Relaxed structures: P-3m1 ZrTe2(0001) on Cmcm Nb2B3(111)

10 cells of ZrTe2(0001) on 3 of Nb2B3(111), with [14-50] along [11-2]; the film is strained by −1.1% and −1.9% in the plane and +1.3% along its normal. The learned potential PET-MAD placed the film on the substrate, for up to three pairs of terminations. DFT then relaxed up to 6 Å on each side of the interface, with the rest of the substrate held and the rest of the film rigid, and the same atoms of each slab alone.

The interface (108 B, 72 Nb, 40 Te and 20 Zr atoms), relaxed in r2SCAN+rVV10:
240
Lattice="3.3456 9.804 0 -13.6348 0 0 0 0 40.32" pbc="T T F"
B -11.554 2.12 7.377
B -7.009 2.12 7.377
B -2.464 2.12 7.377
Nb -9.326 2.944 7.559
Nb -4.781 2.944 7.559
Nb -0.236 2.944 7.559
B -11.557 3.799 7.584
B -7.012 3.799 7.584
B -2.467 3.799 7.584
B -12.678 0.997 8.078
B -8.133 0.997 8.078
B -3.588 0.997 8.078
B -9.286 9.089 8.176
B -4.741 9.089 8.176
B -0.196 9.089 8.176
Nb -10.408 0.219 8.309
Nb -5.863 0.219 8.309
Nb -1.318 0.219 8.309
B -8.115 4.74 8.592
B -3.57 4.74 8.592
B 0.975 4.74 8.592
Nb -10.385 5.405 8.826
Nb -5.84 5.405 8.826
Nb -1.295 5.405 8.826
Nb -8.119 7.284 9.036
Nb -3.574 7.284 9.036
Nb 0.971 7.284 9.036
B -10.404 7.996 8.968
B -5.859 7.996 8.968
B -1.314 7.996 8.968
B -9.183 1.829 9.558
B -4.638 1.829 9.558
B -0.093 1.829 9.558
Nb -11.474 2.704 9.696
Nb -6.929 2.704 9.696
Nb -2.384 2.704 9.696
B -9.187 3.63 9.75
B -4.643 3.63 9.75
B -0.097 3.63 9.75
B -6.921 8.803 10.339
B -2.376 8.803 10.339
B 2.169 8.803 10.339
Nb -9.202 9.723 10.473
Nb -4.657 9.723 10.473
Nb -0.112 9.723 10.473
B -10.271 0.797 10.566
B -5.726 0.797 10.566
B -1.181 0.797 10.566
B -10.27 4.446 10.964
B -5.725 4.446 10.964
B -1.18 4.446 10.964
Nb -7.987 5.181 11.05
Nb -3.442 5.181 11.05
Nb 1.102 5.181 11.05
Nb -10.259 7.001 11.252
Nb -5.714 7.001 11.252
Nb -1.169 7.001 11.252
B -7.995 7.728 11.338
B -3.45 7.728 11.338
B 1.095 7.728 11.338
B -11.342 1.565 11.801
B -6.797 1.565 11.801
B -2.252 1.565 11.801
Nb -9.067 2.448 11.9
Nb -4.522 2.448 11.9
Nb 0.023 2.448 11.9
B -11.341 3.36 12.002
B -6.796 3.36 12.002
B -2.251 3.36 12.002
B -9.064 8.552 12.594
B -4.519 8.552 12.594
B 0.026 8.552 12.594
Nb -6.785 9.454 12.704
Nb -2.241 9.454 12.704
Nb 2.304 9.454 12.704
B -12.403 0.542 12.807
B -7.859 0.542 12.807
B -3.314 0.542 12.807
B -7.859 4.18 13.231
B -3.314 4.18 13.231
B 1.231 4.18 13.231
Nb -10.131 4.902 13.315
Nb -5.586 4.902 13.315
Nb -1.041 4.902 13.315
Nb -7.859 6.74 13.529
Nb -3.314 6.74 13.529
Nb 1.231 6.74 13.529
B -10.131 7.462 13.614
B -5.586 7.462 13.614
B -1.041 7.462 13.614
B -8.932 1.295 14.037
B -4.387 1.295 14.037
B 0.158 1.295 14.037
Nb -11.204 2.188 14.141
Nb -6.659 2.188 14.141
Nb -2.114 2.188 14.141
B -8.932 3.092 14.247
B -4.387 3.092 14.247
B 0.158 3.092 14.247
B -6.659 8.287 14.852
B -2.114 8.287 14.852
B 2.431 8.287 14.852
Nb 0.162 9.199 14.943
Nb -8.928 9.201 14.951
Nb -4.381 9.198 14.954
B -10.01 0.276 15.064
B -5.463 0.276 15.067
B -0.922 0.279 15.062
B -10.006 3.899 15.467
B -5.458 3.907 15.483
B -0.917 3.904 15.481
Nb -7.724 4.644 15.548
Nb -3.181 4.645 15.563
Nb 1.365 4.643 15.55
Nb -10.005 6.466 15.75
Nb -5.453 6.467 15.775
Nb -0.918 6.468 15.776
B -7.738 7.207 15.849
B 1.344 7.207 15.849
B -3.195 7.203 15.866
B -11.075 1.029 16.316
B -6.529 1.029 16.319
B -1.991 1.032 16.315
Nb -8.802 1.918 16.41
Nb -4.259 1.925 16.41
Nb 0.277 1.925 16.416
B -11.085 2.817 16.51
B -6.533 2.825 16.52
B -1.993 2.826 16.524
B -8.814 8.031 17.099
B -4.262 8.025 17.121
B 0.272 8.02 17.116
Nb -6.527 8.912 17.191
Nb -1.978 8.907 17.186
Nb 2.548 8.915 17.172
B -12.178 0.015 17.329
B -7.626 0.015 17.339
B -3.085 0.014 17.327
B -12.172 3.643 17.729
B -7.62 3.645 17.731
B -3.079 3.648 17.747
Nb -9.88 4.405 17.759
Nb -5.338 4.422 17.801
Nb -0.8 4.419 17.804
Nb -7.615 6.185 17.987
Nb -3.077 6.18 18.043
Nb 1.458 6.173 17.989
B -9.907 6.953 18.079
B -5.351 6.939 18.156
B -0.812 6.923 18.155
Nb -10.946 1.673 18.627
Nb -6.394 1.666 18.625
Nb -1.859 1.668 18.636
B -13.232 0.777 18.689
B -8.678 0.787 18.718
B -4.122 0.779 18.702
B -4.141 2.544 18.852
B 0.409 2.539 18.879
B -8.673 2.552 18.869
B -6.425 7.805 19.45
Nb -8.715 8.64 19.385
Nb 0.398 8.62 19.386
Nb -4.131 8.661 19.409
B -10.952 7.785 19.478
B -1.853 7.801 19.495
B -6.444 9.534 19.505
B -1.873 9.532 19.482
B 2.63 9.525 19.488
B -9.801 3.47 19.885
B -5.258 3.455 19.867
B -0.731 3.466 19.861
Nb -12.038 4.156 20.037
Nb -2.98 4.076 20.1
Nb -7.501 4.163 20.05
Nb -9.773 5.9 20.184
B 1.621 6.57 20.224
B -7.564 6.652 20.244
B -3.01 6.729 20.239
Nb -0.673 5.915 20.437
Nb -5.292 5.963 20.411
Te -2.941 2.006 22.353
Te -2.971 5.872 22.435
Te 0.502 7.911 22.358
Te -3.207 9.745 22.447
Te -9.727 9.705 22.461
Te -9.823 1.939 22.649
Te 0.527 3.892 22.61
Te -6.459 3.984 22.705
Te -6.405 7.671 22.731
Te -9.69 5.826 22.905
Zr -4.192 0.04 24.167
Zr -0.714 1.864 24.267
Zr -0.578 5.989 24.287
Zr -7.594 1.838 24.418
Zr -4.077 3.787 24.362
Zr 2.673 7.904 24.406
Zr -7.587 9.77 24.427
Zr -4.123 7.859 24.481
Zr -10.875 3.817 24.569
Zr -7.478 5.869 24.748
Te -1.751 3.93 26.003
Te -1.932 0.032 26.055
Te -5.23 1.9 26.107
Te -1.787 7.86 26.081
Te -12.149 1.872 26.205
Te 1.526 5.905 26.177
Te -8.643 3.792 26.338
Te -5.089 5.782 26.253
Te -8.749 7.874 26.291
Te -5.292 9.729 26.252
Te -9.774 1.905 29.385
Te -2.957 1.905 29.385
Te -6.378 3.866 29.385
Te 0.439 3.866 29.385
Te -9.799 5.827 29.385
Te -2.982 5.827 29.385
Te -6.403 7.788 29.385
Te 0.414 7.788 29.385
Te -9.825 9.748 29.385
Te -3.007 9.748 29.385
Zr -7.507 1.89 31.175
Zr -0.69 1.89 31.175
Zr -10.929 3.851 31.175
Zr -4.111 3.851 31.175
Zr -7.533 5.811 31.175
Zr -0.715 5.811 31.175
Zr -10.954 7.772 31.175
Zr -4.136 7.772 31.175
Zr -7.558 9.733 31.175
Zr -0.74 9.733 31.175
Te -12.051 1.895 32.971
Te -5.233 1.895 32.971
Te -8.655 3.856 32.971
Te -1.837 3.856 32.971
Te -5.259 5.816 32.971
Te 1.559 5.816 32.971
Te -8.68 7.777 32.971
Te -1.862 7.777 32.971
Te -5.284 9.738 32.971
Te 1.534 9.738 32.971

The strained slab of P-3m1 ZrTe2(0001) alone (40 Te and 20 Zr atoms), relaxed in r2SCAN+rVV10:
60
Lattice="3.3456 9.804 0 -13.6348 0 0 0 0 24" pbc="T T F"
Te -9.766 1.926 6.779
Te -2.948 1.926 6.777
Te -6.369 3.887 6.778
Te 0.449 3.887 6.778
Te -9.789 5.849 6.779
Te -2.973 5.847 6.779
Te -6.394 7.809 6.778
Te 0.425 7.807 6.779
Te -9.815 9.769 6.779
Te -2.997 9.769 6.779
Zr -7.489 1.917 8.577
Zr -0.674 1.914 8.576
Zr -10.912 3.876 8.577
Zr -4.096 3.877 8.576
Zr -7.516 5.839 8.578
Zr -0.698 5.835 8.577
Zr -10.937 7.798 8.577
Zr -4.119 7.797 8.577
Zr -7.538 9.759 8.577
Zr -0.724 9.757 8.576
Te -12.04 1.919 10.37
Te -5.222 1.919 10.369
Te -8.644 3.88 10.37
Te -1.828 3.88 10.37
Te -5.247 5.841 10.371
Te 1.568 5.842 10.369
Te -8.669 7.803 10.371
Te -1.853 7.801 10.371
Te -5.272 9.763 10.37
Te 1.543 9.762 10.371
Te -9.764 1.917 13.636
Te -2.946 1.917 13.636
Te -6.368 3.878 13.636
Te 0.45 3.878 13.636
Te -9.789 5.839 13.636
Te -2.972 5.839 13.636
Te -6.393 7.8 13.636
Te 0.424 7.8 13.636
Te -9.814 9.761 13.636
Te -2.997 9.761 13.636
Zr -7.497 1.902 15.426
Zr -0.679 1.902 15.426
Zr -10.918 3.863 15.426
Zr -4.101 3.863 15.426
Zr -7.522 5.824 15.426
Zr -0.705 5.824 15.426
Zr -10.943 7.784 15.426
Zr -4.126 7.784 15.426
Zr -7.547 9.745 15.426
Zr -0.73 9.745 15.426
Te -12.04 1.907 17.223
Te -5.223 1.907 17.223
Te -8.644 3.868 17.223
Te -1.827 3.868 17.223
Te -5.248 5.829 17.223
Te 1.569 5.829 17.223
Te -8.669 7.789 17.223
Te -1.852 7.789 17.223
Te -5.273 9.75 17.223
Te 1.544 9.75 17.223

The interface (108 B, 72 Nb, 40 Te and 20 Zr atoms), relaxed in r2SCAN+rVV10:
240
Lattice="3.3456 9.804 0 -13.6348 0 0 0 0 38.4" pbc="T T F"
B -9.288 9.119 6.503
B -4.743 9.119 6.503
B -0.198 9.119 6.503
Nb -10.411 0.158 6.675
Nb -5.866 0.158 6.675
Nb -1.321 0.158 6.675
B -12.638 1.003 6.677
B -8.093 1.003 6.677
B -3.548 1.003 6.677
B -8.101 4.772 7.093
B -3.557 4.772 7.093
B 0.988 4.772 7.093
Nb -10.393 5.418 7.129
Nb -5.848 5.418 7.129
Nb -1.303 5.418 7.129
B -10.391 7.975 7.263
B -5.846 7.975 7.263
B -1.301 7.975 7.263
Nb -8.108 7.266 7.37
Nb -3.563 7.266 7.37
Nb 0.982 7.266 7.37
B -9.203 1.873 7.688
B -4.658 1.873 7.688
B -0.113 1.873 7.688
B -9.202 3.643 7.91
B -4.657 3.643 7.91
B -0.112 3.643 7.91
Nb -11.478 2.699 7.971
Nb -6.933 2.699 7.971
Nb -2.388 2.699 7.971
B -6.917 8.809 8.656
B -2.372 8.809 8.656
B 2.173 8.809 8.656
Nb -9.203 9.717 8.811
Nb -4.658 9.717 8.811
Nb -0.113 9.717 8.811
B -10.254 0.809 8.87
B -5.709 0.809 8.87
B -1.164 0.809 8.87
B -10.258 4.442 9.258
B -5.713 4.442 9.258
B -1.168 4.442 9.258
Nb -7.989 5.187 9.389
Nb -3.444 5.187 9.389
Nb 1.101 5.187 9.389
Nb -10.261 6.99 9.56
Nb -5.716 6.99 9.56
Nb -1.171 6.99 9.56
B -7.996 7.73 9.655
B -3.451 7.73 9.655
B 1.094 7.73 9.655
B -11.346 1.573 10.086
B -6.801 1.573 10.086
B -2.256 1.573 10.086
Nb -9.07 2.454 10.173
Nb -4.525 2.454 10.173
Nb 0.02 2.454 10.173
B -11.344 3.361 10.281
B -6.799 3.361 10.281
B -2.254 3.361 10.281
B -9.069 8.551 10.909
B -4.524 8.551 10.909
B 0.021 8.551 10.909
Nb -6.793 9.462 11.015
Nb -2.248 9.462 11.015
Nb 2.297 9.462 11.015
B -12.412 0.541 11.119
B -7.867 0.541 11.119
B -3.322 0.541 11.119
B -7.864 4.166 11.532
B -3.319 4.166 11.532
B 1.226 4.166 11.532
Nb -10.131 4.902 11.617
Nb -5.586 4.902 11.617
Nb -1.041 4.902 11.617
Nb -7.859 6.74 11.831
Nb -3.314 6.74 11.831
Nb 1.231 6.74 11.831
B -10.131 7.462 11.915
B -5.586 7.462 11.915
B -1.041 7.462 11.915
B -8.932 1.295 12.339
B -4.387 1.295 12.339
B 0.158 1.295 12.339
Nb -11.204 2.188 12.443
Nb -6.659 2.188 12.443
Nb -2.114 2.188 12.443
B -8.932 3.092 12.548
B -4.387 3.092 12.548
B 0.158 3.092 12.548
B -6.659 8.287 13.153
B -2.114 8.287 13.153
B 2.431 8.287 13.153
Nb -8.932 9.192 13.259
Nb -4.387 9.192 13.259
Nb 0.158 9.192 13.259
B -10.005 0.28 13.363
B -5.46 0.28 13.363
B -0.915 0.28 13.363
B -10.005 3.917 13.786
B -5.46 3.917 13.786
B -0.915 3.917 13.786
Nb -7.732 4.639 13.87
Nb -3.187 4.639 13.87
Nb 1.357 4.639 13.87
Nb -10.003 6.465 14.073
Nb -5.457 6.468 14.071
Nb -0.913 6.47 14.078
B -7.741 7.201 14.17
B -3.193 7.202 14.174
B 1.351 7.203 14.169
B -11.082 1.026 14.566
B -6.531 1.029 14.588
B -1.993 1.03 14.577
Nb -8.805 1.921 14.668
Nb -4.259 1.921 14.683
Nb 0.279 1.921 14.667
B -11.079 2.83 14.773
B -6.532 2.83 14.789
B -1.993 2.834 14.791
B -8.81 8.012 15.426
B -4.263 8.013 15.428
B 0.28 8.018 15.431
Nb -6.528 8.905 15.519
Nb -1.978 8.916 15.536
Nb 2.568 8.907 15.511
B -7.61 -0.001 15.62
B -3.068 0.007 15.627
B -8.815 9.799 15.608
B -12.162 3.647 16.021
B -7.612 3.654 16.041
B -3.067 3.656 16.064
Nb -9.887 4.389 16.125
Nb -0.798 4.394 16.144
Nb -5.338 4.381 16.155
Nb -7.618 6.175 16.325
Nb -3.064 6.181 16.329
Nb 1.483 6.178 16.323
B -5.36 6.926 16.442
B -9.901 6.926 16.454
B -0.806 6.929 16.459
B -13.252 0.768 16.803
B -8.705 0.767 16.817
Nb -10.964 1.662 16.843
B -4.157 0.776 16.86
Nb -6.411 1.678 16.882
Nb -1.869 1.675 16.869
B -8.692 2.575 17.014
B 0.394 2.573 17.026
B -4.147 2.575 17.085
Nb -8.686 8.661 17.741
Nb -4.134 8.659 17.736
Nb 0.424 8.66 17.724
B -1.854 7.75 17.798
B -10.943 7.75 17.767
B -6.41 7.752 17.788
B -6.424 9.509 17.972
B -1.855 9.512 18.026
B 2.689 9.515 17.974
B -9.786 3.362 18.325
Nb -12.042 4.131 18.306
B -5.236 3.391 18.435
B -0.657 3.407 18.408
Nb -7.537 4.118 18.376
Nb -2.944 4.121 18.436
Nb -5.237 5.954 18.63
B -7.513 6.614 18.568
B -2.985 6.643 18.591
B 1.58 6.649 18.57
Nb -9.761 5.972 18.736
Nb -0.65 5.966 18.679
B -10.884 0.585 18.955
B -6.347 0.556 18.98
B -1.747 0.592 18.968
Nb -8.61 1.39 19.039
Nb -13.104 1.419 19.056
Nb -3.992 1.39 19.133
B -10.87 2.258 19.087
B -1.743 2.26 19.143
B -6.346 2.246 19.257
Te -9.347 8.185 21.231
Te -9.193 4.316 21.333
Te 0.65 6.223 21.439
Te -2.603 4.296 21.538
Te -5.834 6.236 21.46
Te -9.188 0.343 21.601
Te -2.682 0.296 21.613
Te -2.593 8.215 21.62
Te -5.887 2.309 21.716
Te -12.747 2.391 21.65
Zr -10.533 6.234 23.101
Zr -0.273 0.235 23.213
Zr -7.153 8.187 23.222
Zr -10.37 2.385 23.317
Zr -7.033 4.349 23.358
Zr -0.365 4.298 23.4
Zr -3.671 6.277 23.448
Zr -6.963 0.32 23.516
Zr -3.624 2.354 23.472
Zr -0.392 8.145 23.451
Te -11.604 0.373 24.975
Te -11.608 4.329 25.006
Te -8.311 6.289 25.005
Te 2.015 8.129 25.027
Te -1.316 2.224 25.127
Te -8.188 2.379 25.139
Te -4.827 4.308 25.206
Te -4.948 8.194 25.152
Te -4.735 0.344 25.27
Te -1.434 6.193 25.255
Te -9.338 0.346 28.317
Te -2.52 0.346 28.317
Te -12.759 2.306 28.317
Te -5.942 2.306 28.317
Te -9.363 4.267 28.317
Te -2.546 4.267 28.317
Te -5.967 6.228 28.317
Te 0.851 6.228 28.317
Te -9.388 8.189 28.317
Te -2.571 8.189 28.317
Zr -7.071 0.33 30.107
Zr -0.253 0.33 30.107
Zr -10.492 2.291 30.107
Zr -3.675 2.291 30.107
Zr -7.096 4.252 30.107
Zr -0.279 4.252 30.107
Zr -10.517 6.213 30.107
Zr -3.7 6.213 30.107
Zr -7.121 8.173 30.107
Zr -0.304 8.173 30.107
Te -11.614 0.335 31.904
Te -4.797 0.335 31.904
Te -8.218 2.296 31.904
Te -1.401 2.296 31.904
Te -11.639 4.257 31.904
Te -4.822 4.257 31.904
Te -8.243 6.217 31.904
Te -1.426 6.217 31.904
Te -4.847 8.178 31.904
Te 1.97 8.178 31.904

The interface (108 B, 72 Nb, 40 Te and 20 Zr atoms), relaxed in r2SCAN+rVV10:
240
Lattice="3.3456 9.804 0 -13.6348 0 0 0 0 40.32" pbc="T T F"
B -8.088 4.784 7.392
B -3.543 4.784 7.392
B 1.002 4.784 7.392
Nb -10.368 5.443 7.448
Nb -5.823 5.443 7.448
Nb -1.278 5.443 7.448
Nb -8.107 7.242 7.653
Nb -3.562 7.242 7.653
Nb 0.983 7.242 7.653
B -10.375 7.898 7.74
B -5.83 7.898 7.74
B -1.285 7.898 7.74
B -9.194 3.589 8.136
B -4.649 3.589 8.136
B -0.104 3.589 8.136
B -9.143 1.854 8.188
B -4.599 1.854 8.188
B -0.054 1.854 8.188
Nb -11.476 2.752 8.332
Nb -6.931 2.752 8.332
Nb -2.386 2.752 8.332
B -6.928 8.832 8.798
B -2.383 8.832 8.798
B 2.162 8.832 8.798
B -10.279 0.81 8.964
B -5.734 0.81 8.964
B -1.19 0.81 8.964
Nb -9.206 9.734 9.073
Nb -4.661 9.734 9.073
Nb -0.116 9.734 9.073
B -10.259 4.448 9.565
B -5.714 4.448 9.565
B -1.169 4.448 9.565
Nb -7.992 5.194 9.685
Nb -3.447 5.194 9.685
Nb 1.098 5.194 9.685
Nb -10.267 6.977 9.883
Nb -5.722 6.977 9.883
Nb -1.177 6.977 9.883
B -7.988 7.742 9.934
B -3.443 7.742 9.934
B 1.102 7.742 9.934
B -11.325 1.564 10.367
B -6.78 1.564 10.367
B -2.236 1.564 10.367
Nb -9.071 2.452 10.494
Nb -4.526 2.452 10.494
Nb 0.019 2.452 10.494
B -11.34 3.357 10.579
B -6.795 3.357 10.579
B -2.25 3.357 10.579
B -9.073 8.559 11.173
B -4.528 8.559 11.173
B 0.017 8.559 11.173
Nb -6.796 9.466 11.272
Nb -2.252 9.466 11.272
Nb 2.293 9.466 11.272
B -12.414 0.541 11.381
B -7.869 0.541 11.381
B -3.324 0.541 11.381
B -7.871 4.168 11.825
B -3.326 4.168 11.825
B 1.219 4.168 11.825
Nb -10.143 4.91 11.914
Nb -5.598 4.91 11.914
Nb -1.053 4.91 11.914
Nb -7.871 6.744 12.121
Nb -3.326 6.744 12.121
Nb 1.219 6.744 12.121
B -10.142 7.483 12.204
B -5.597 7.483 12.204
B -1.053 7.483 12.204
B -8.932 1.295 12.627
B -4.387 1.295 12.627
B 0.158 1.295 12.627
Nb -11.204 2.188 12.731
Nb -6.659 2.188 12.731
Nb -2.114 2.188 12.731
B -8.932 3.092 12.836
B -4.387 3.092 12.836
B 0.158 3.092 12.836
B -6.659 8.287 13.441
B -2.114 8.287 13.441
B 2.431 8.287 13.441
Nb -8.932 9.192 13.547
Nb -4.387 9.192 13.547
Nb 0.158 9.192 13.547
B -10.005 0.28 13.65
B -5.46 0.28 13.65
B -0.915 0.28 13.65
B -10.005 3.917 14.074
B -5.46 3.917 14.074
B -0.915 3.917 14.074
Nb -7.732 4.639 14.158
Nb -3.187 4.639 14.158
Nb 1.357 4.639 14.158
Nb -10.005 6.477 14.373
Nb -5.46 6.477 14.373
Nb -0.915 6.477 14.373
B -7.732 7.199 14.457
B -3.188 7.199 14.457
B 1.357 7.199 14.457
B -11.075 1.046 14.87
B -6.53 1.045 14.868
B -1.984 1.042 14.87
Nb -8.804 1.936 14.976
Nb -4.256 1.935 14.969
Nb 0.294 1.935 14.977
B -11.078 2.836 15.09
B -6.534 2.833 15.088
B -1.987 2.831 15.087
B -8.809 8.024 15.684
B -4.263 8.03 15.665
B 0.287 8.025 15.673
Nb -6.53 8.935 15.768
Nb -1.98 8.932 15.769
Nb 2.565 8.924 15.78
B -12.154 0.02 15.879
B -7.614 0.026 15.866
B -3.064 0.021 15.877
B -3.061 3.644 16.344
B -7.61 3.646 16.352
B -12.153 3.651 16.366
Nb -9.886 4.387 16.448
Nb -5.338 4.383 16.427
Nb -0.79 4.383 16.431
Nb -7.617 6.189 16.642
Nb -3.067 6.195 16.628
Nb 1.481 6.198 16.658
B -9.89 6.935 16.738
B -5.347 6.942 16.705
B -0.798 6.936 16.71
B -13.228 0.782 17.117
B -8.688 0.793 17.117
B -4.137 0.788 17.116
Nb -10.955 1.665 17.204
Nb -6.411 1.667 17.201
Nb -1.853 1.663 17.196
B -8.69 2.583 17.367
B -4.143 2.588 17.353
B 0.401 2.584 17.363
B -6.42 7.76 17.905
B -1.877 7.764 17.905
Nb -4.148 8.682 17.945
B -10.964 7.758 17.969
Nb -8.683 8.671 17.964
Nb 0.401 8.674 17.956
B -6.432 9.568 18.114
B -1.888 9.563 18.119
B 2.667 9.552 18.153
Nb -12.045 4.111 18.714
Nb -7.488 4.113 18.672
Nb -2.939 4.117 18.658
B -9.761 3.411 18.784
B -5.209 3.415 18.769
B -0.669 3.415 18.79
Nb -5.223 5.962 18.847
Nb -9.771 5.972 18.931
Nb -0.697 5.975 18.875
B -7.477 6.616 19.102
B -2.953 6.642 19.066
B 1.577 6.633 19.132
Nb -13.109 1.37 19.365
Nb -8.567 1.366 19.432
Nb -4.001 1.367 19.378
B -10.826 0.543 19.51
B -1.73 0.55 19.54
B -6.287 0.57 19.508
B -10.862 2.266 19.491
B -6.294 2.284 19.517
B -1.753 2.275 19.499
B -4.046 7.59 20.026
B -8.553 7.57 20.069
B 0.44 7.592 20.077
Nb -6.274 8.415 20.142
Nb -1.804 8.443 20.163
B -4.056 9.255 20.24
B 0.457 9.283 20.216
Nb 2.776 8.425 20.252
B -8.532 9.228 20.308
Te -9.104 1.763 22.447
Te 1.023 3.803 22.393
Te -9.191 5.69 22.444
Te -5.796 3.76 22.54
Te -2.342 5.759 22.523
Te -2.478 1.81 22.608
Te -9.306 9.704 22.575
Te 1.082 7.682 22.715
Te -2.308 9.608 22.738
Te -5.753 7.607 22.754
Zr -0.161 1.923 24.313
Zr -10.368 3.741 24.251
Zr -6.894 1.825 24.381
Zr -3.549 3.8 24.379
Zr -7.017 5.624 24.392
Zr -0.074 5.662 24.372
Zr -10.269 7.592 24.405
Zr -6.929 9.69 24.363
Zr -3.429 7.601 24.506
Zr -0.023 9.657 24.561
Te -11.475 1.815 26.072
Te -11.435 5.65 26.148
Te -4.684 9.643 26.146
Te -4.645 1.828 26.202
Te -8.129 3.71 26.151
Te -1.254 3.77 26.175
Te -4.711 5.701 26.2
Te -1.174 7.627 26.239
Te -8.033 7.683 26.157
Te 2.269 9.66 26.185
Te -9.152 1.775 29.354
Te -2.335 1.775 29.354
Te -5.756 3.736 29.354
Te 1.061 3.736 29.354
Te -9.178 5.697 29.354
Te -2.36 5.697 29.354
Te -5.782 7.658 29.354
Te 1.036 7.658 29.354
Te -9.203 9.618 29.354
Te -2.386 9.618 29.354
Zr -6.886 1.76 31.145
Zr -0.068 1.76 31.145
Zr -10.307 3.721 31.145
Zr -3.49 3.721 31.145
Zr -6.911 5.681 31.145
Zr -0.093 5.681 31.145
Zr -10.332 7.642 31.145
Zr -3.515 7.642 31.145
Zr -6.936 9.603 31.145
Zr -0.119 9.603 31.145
Te -11.429 1.765 32.941
Te -4.612 1.765 32.941
Te -8.033 3.726 32.941
Te -1.215 3.726 32.941
Te -11.454 5.686 32.941
Te -4.637 5.686 32.941
Te -8.058 7.647 32.941
Te -1.241 7.647 32.941
Te -4.662 9.608 32.941
Te 2.155 9.608 32.941
